Relaxed surfaces of NaGeTe2 (P-1)

Miller indices refer to the conventional cell with roughly a = 7.8 Å, b = 9.4 Å, c = 11.7 Å, alpha = 75.3°, beta = 77.3°, gamma = 70.9°. A slab's termination, or an adsorbate's site, needn't be the most stable one. Unless it was free, the lattice is the bulk crystal's, which may come from another functional.

A (100) slab (24 Ge, 24 Na and 48 Te atoms), relaxed in r2SCAN:
96
Lattice="11.9191 0 0 -5.4736 18.7106 0 0 0 29.3405" pbc="T T F"
Na 1.23 17.314 8.008
Na 9.834 1.977 8.108
Na 6.979 11.241 8.092
Te 10.554 4.659 9.11
Te 6.079 5.997 9.083
Te 7.757 13.964 9.117
Te 3.343 15.305 9.103
Te 2.789 3.465 9.157
Te 0.011 12.826 9.157
Te 7.151 1.333 9.32
Te 1.486 7.77 9.279
Te -1.413 17.111 9.337
Te 8.82 9.146 9.425
Te 4.362 10.71 9.41
Te 6.084 18.482 9.417
Ge 0.535 3.74 10.503
Ge -2.259 13.059 10.513
Ge 4.267 4.985 10.731
Ge 7.061 7.713 10.808
Ge 1.474 14.304 10.754
Ge 4.331 17.07 10.818
Na 4.294 1.162 10.956
Na 8.023 4.053 11.027
Na 1.601 10.458 10.951
Na -1.033 7.247 11.084
Na 5.295 13.265 11.115
Ge 2.617 6.758 11.227
Na -3.9 16.527 11.15
Ge 8.154 0.111 11.332
Ge 5.412 9.471 11.336
Ge -0.159 16.089 11.27
Ge 0.051 1.469 11.455
Ge -2.7 10.794 11.481
Te 5.249 3.67 12.672
Te 0.948 5.224 12.652
Te 2.45 13.068 12.716
Te -1.838 14.594 12.652
Te 9.642 1.72 12.782
Te 8.234 6.689 12.802
Te 5.411 16.019 12.829
Te 1.886 0.518 12.912
Te -0.807 9.921 12.91
Te 6.94 11.032 12.851
Te 3.686 8.404 13.031
Te 0.905 17.803 12.998
Na 2.662 3.207 14.47
Na -0.145 12.59 14.507
Na 5.66 6.176 14.616
Na 2.84 15.55 14.724
Na 8.645 9.136 14.834
Na 5.837 18.52 14.871
Te 7.594 3.924 16.343
Te 4.813 13.323 16.309
Te 0.168 2.498 16.428
Te -2.612 11.805 16.431
Te 3.088 5.708 16.512
Te 1.559 10.695 16.49
Te 0.265 15.038 16.538
Te 4.331 1.296 16.558
Te 6.049 8.659 16.625
Te -1.582 7.133 16.689
Te -4.368 16.503 16.689
Te 3.25 18.057 16.669
Ge 2.003 1.547 17.885
Ge -0.72 10.933 17.86
Ge 5.819 2.905 18.008
Ge 3.088 12.256 18.005
Ge 8.658 5.637 18.071
Ge 5.882 14.969 18.114
Na 0.48 5.2 18.19
Na 3.204 8.462 18.226
Na -2.387 14.48 18.257
Na 0.476 17.674 18.314
Na 9.678 1.855 18.384
Na 6.898 11.269 18.389
Ge 4.168 4.657 18.523
Ge 1.438 14.014 18.532
Ge 7.025 7.423 18.587
Ge 4.232 16.741 18.61
Ge -1.161 8.668 18.827
Ge -3.955 17.987 18.837
Te 2.415 3.245 19.923
Te 4.137 11.017 19.931
Te -0.321 12.581 19.916
Te 6.821 1.683 20.02
Te 9.912 4.616 20.004
Te 7.013 13.956 20.062
Te 5.157 6.422 20.238
Te 0.742 7.763 20.224
Te 8.488 8.901 20.184
Te -2.054 17.068 20.23
Te 5.71 18.262 20.184
Te 2.42 15.73 20.257
Na 4.139 1.039 21.232
Na 1.52 10.486 21.248
Na 7.269 4.412 21.332

A (100) slab (12 Ge, 12 Na and 24 Te atoms), relaxed in r2SCAN with the first 15 atoms held:
48
Lattice="9.7474 0 0 3.3466 11.4396 0 0 0 29.1536" pbc="T T F"
Te 4.92 2.337 12.663
Te 7.636 6.017 12.692
Te 5.635 9.727 12.807
Te 9.77 1.997 12.896
Te 10.838 9.734 12.881
Te 2.668 5.851 13.013
Na 7.361 3.391 14.483
Na 5.388 7.129 14.67
Na 3.415 10.867 14.857
Te 8.108 8.407 16.327
Te 7.407 0.821 16.444
Te 5.141 4.53 16.533
Te 9.685 4.523 16.459
Te 3.14 8.241 16.648
Te 2.509 0.481 16.677
Na 3.175 6.084 8.05
Na 10.594 9.976 8.146
Te 7.156 3.585 9.147
Te 5.723 7.505 9.086
Te 8.198 11.371 9.144
Te 2.66 3.46 9.308
Te 10.436 7.248 9.375
Te 3.428 11.025 9.415
Ge 6.281 1.496 10.537
Ge 6.159 5.427 10.739
Ge 4.315 8.955 10.817
Na 9.834 4.458 10.953
Na 2.48 0.931 11.148
Na 8.188 8.837 11.167
Ge 3.982 4.366 11.26
Ge 11.923 7.862 11.38
Ge 8.353 0.443 11.495
Ge 8.839 2.39 17.836
Ge 8.627 6.423 17.993
Ge 6.815 9.891 18.127
Na 4.927 1.841 18.309
Na 2.611 5.483 18.309
Na 10.669 9.802 18.427
Ge 6.474 5.351 18.522
Ge 4.655 8.8 18.607
Ge 1.129 1.298 18.799
Te 7.367 3.256 19.886
Te 10.08 7.071 19.937
Te 8.105 10.685 20.077
Te 2.5 2.877 20.211
Te 5.111 6.773 20.244
Te 3.602 10.646 20.155
Na 9.889 4.406 21.294

A (011) slab (24 Ge, 24 Na and 48 Te atoms), relaxed in r2SCAN:
96
Lattice="13.1086 0 0 -0.7789 15.4369 0 0 0 30.8228" pbc="T T F"
Na 13.044 0.174 7.774
Na 3.805 7.522 8.168
Na 3.547 15.181 8.175
Te 8.578 4.934 9.199
Te 8.161 12.596 9.226
Te 6.324 8.699 9.334
Te 6.746 0.976 9.352
Te 10.769 1.167 9.355
Te 10.478 8.922 9.354
Te 12.724 5.277 9.467
Te 12.301 12.965 9.49
Te 2.124 1.218 9.565
Te 1.688 8.998 9.634
Te 4.412 4.886 9.712
Te 4.022 12.568 9.74
Ge 10.485 6.554 10.085
Ge 10.029 14.209 10.146
Ge 6.593 6.346 10.19
Ge 6.193 14.051 10.212
Ge 1.011 6.945 10.946
Ge 0.639 14.62 10.976
Na 12.874 2.688 11.34
Na 8.725 2.468 11.429
Na 8.372 10.059 11.42
Na 12.488 10.291 11.389
Na 4.604 2.192 11.452
Na 4.164 9.839 11.468
Ge 2.941 5.629 11.842
Ge 2.579 13.324 11.878
Ge 10.583 6.172 12.528
Ge 6.649 6.05 12.637
Ge 10.178 13.904 12.586
Ge 6.258 13.763 12.655
Te -0.36 7.581 13.142
Te -0.769 15.36 13.098
Te 2.247 3.602 13.194
Te 4.407 7.277 13.322
Te 1.832 11.362 13.26
Te 4.019 15.028 13.303
Te 10.805 3.8 13.41
Te 10.409 11.542 13.427
Te 6.593 3.654 13.455
Te 6.207 11.377 13.466
Te 8.178 15.294 13.64
Te 8.582 7.527 13.664
Na 0.096 4.972 15.123
Na -0.321 12.722 15.182
Na 4.359 4.811 15.393
Na 3.992 12.57 15.43
Na 8.672 4.659 15.641
Na 8.255 12.409 15.699
Te 0.173 2.087 17.183
Te -0.232 9.854 17.159
Te 11.051 5.839 17.396
Te 2.144 6.004 17.357
Te 10.654 13.581 17.412
Te 1.757 13.727 17.368
Te 4.332 2.353 17.519
Te 3.944 10.104 17.501
Te 6.519 6.019 17.563
Te 6.104 13.779 17.628
Te 9.12 2.021 17.725
Te 8.711 9.8 17.68
Ge 11.281 3.477 18.237
Ge 2.092 3.618 18.168
Ge 1.701 11.331 18.186
Ge 10.876 11.209 18.294
Ge 5.771 4.057 18.945
Ge 5.41 11.752 18.981
Na 8.971 7.09 19.434
Na -0.021 7.322 19.403
Na 4.187 7.542 19.354
Na -0.374 14.913 19.394
Na 3.746 15.189 19.371
Na 8.586 14.693 19.483
Ge 7.712 2.761 19.846
Ge 7.34 10.436 19.877
Ge 2.158 3.33 20.61
Ge 1.758 11.035 20.633
Ge 11.43 3.172 20.677
Ge 10.974 10.827 20.738
Te 4.329 4.813 21.083
Te 3.938 12.495 21.111
Te 6.663 8.383 21.189
Te 7.006 0.726 21.257
Te 9.158 4.416 21.333
Te 8.736 12.104 21.356
Te 11.469 0.777 21.468
Te 2.384 0.968 21.471
Te 10.981 8.459 21.469
Te 2.027 8.682 21.489
Te 0.19 4.785 21.597
Te -0.227 12.447 21.624
Na 4.804 2.2 22.647
Na 4.546 9.859 22.655
Na 9.195 1.77 23.049

A (010) slab (12 Ge, 12 Na and 24 Te atoms), relaxed in r2SCAN:
48
Lattice="7.7283 0 0 -2.4628 11.6619 0 0 0 32.1279" pbc="T T F"
Te 3.022 1.705 7.491
Ge -0.413 10.923 8.01
Te 1.597 9.373 8.329
Te -0.686 3.421 8.52
Na 0.361 6.444 8.596
Na 5.663 0.519 8.835
Ge 1.667 2.977 9.317
Te 3.136 5.136 9.884
Te -1.876 11.049 10.293
Ge 1.96 1.424 11.207
Na 5.778 3.637 11.487
Te -0.64 6.557 11.541
Na 0.644 9.489 11.504
Te 4.36 0.749 11.681
Ge 1.763 5.917 12.004
Te 3.123 7.963 12.981
Te 0.592 2.202 13.331
Ge 2.082 4.325 13.847
Te 4.487 3.857 14.459
Na 5.743 6.785 14.467
Te -0.435 9.611 14.617
Na 3.464 0.783 14.724
Ge 1.523 8.08 15.099
Te 0.773 5.598 15.752
Te 3.671 11.313 16.376
Ge 2.922 8.831 17.029
Na 3.443 4.467 17.403
Te 4.88 7.3 17.511
Te 2.421 1.392 17.669
Na -1.298 10.126 17.66
Ge 4.826 0.924 18.281
Te 6.315 3.047 18.797
Te 1.322 8.948 19.147
Ge 2.682 10.994 20.124
Te 2.547 4.501 20.447
Na 1.129 1.613 20.641
Na 3.801 7.422 20.624
Te 5.085 10.354 20.587
Ge 4.947 3.826 20.921
Te 6.32 5.862 21.835
Te 3.772 0.114 22.244
Ge 5.24 2.273 22.811
Na 1.244 4.73 23.293
Na 4.084 10.467 23.531
Te -0.135 1.828 23.608
Te 2.848 7.538 23.799
Ge 4.858 5.988 24.118
Te 3.885 3.544 24.637

A (10-1) slab (12 Ge, 12 Na and 24 Te atoms), relaxed in r2SCAN with the first 18 atoms held:
48
Lattice="9.7474 0 0 -3.9245 14.351 0 0 0 26.4593" pbc="T T F"
Te -1.64 13.6 11.119
Te 0.023 6.335 11.402
Te 3.14 13.619 11.48
Ge 0.952 1.4 11.887
Na 7.361 8.34 12.066
Na 4.826 1.424 12.215
Ge 8.553 0.739 12.894
Te 2.288 3.09 13.202
Te -0.062 10.316 13.197
Te 7.491 3.134 13.262
Te 5.141 10.36 13.257
Ge -1.124 12.711 13.566
Na 2.603 12.026 14.244
Na 0.068 5.11 14.394
Ge -3.27 12.049 14.572
Te 0.365 14.182 14.98
Te 7.407 7.115 15.057
Te 5.144 14.201 15.341
Te 2.196 6.258 7.117
Te 6.955 5.897 7.495
Ge 3.358 8.092 8.232
Na -0.135 7.798 8.589
Ge 5.753 7.851 8.737
Na 7.208 0.899 8.93
Te -2.49 9.834 9.043
Te 4.777 2.622 9.236
Te 2.33 9.956 9.458
Te 0.096 2.474 9.629
Ge 6.3 4.588 9.66
Na 2.468 4.73 10.103
Na 5.072 11.455 10.402
Ge 8.377 4.245 10.984
Te 5.066 6.496 10.983
Te 2.363 6.954 15.477
Ge -0.948 9.205 15.476
Na 2.357 1.995 16.058
Na 4.962 8.72 16.357
Ge 1.129 8.862 16.799
Te -2.414 10.976 16.831
Te 5.099 3.494 17.001
Te 2.652 10.828 17.224
Te 0.172 3.616 17.416
Na 0.221 12.551 17.529
Ge 1.676 5.599 17.723
Na 7.564 5.651 17.87
Ge 4.071 5.358 18.227
Te 0.474 7.553 18.964
Te 5.233 7.192 19.342
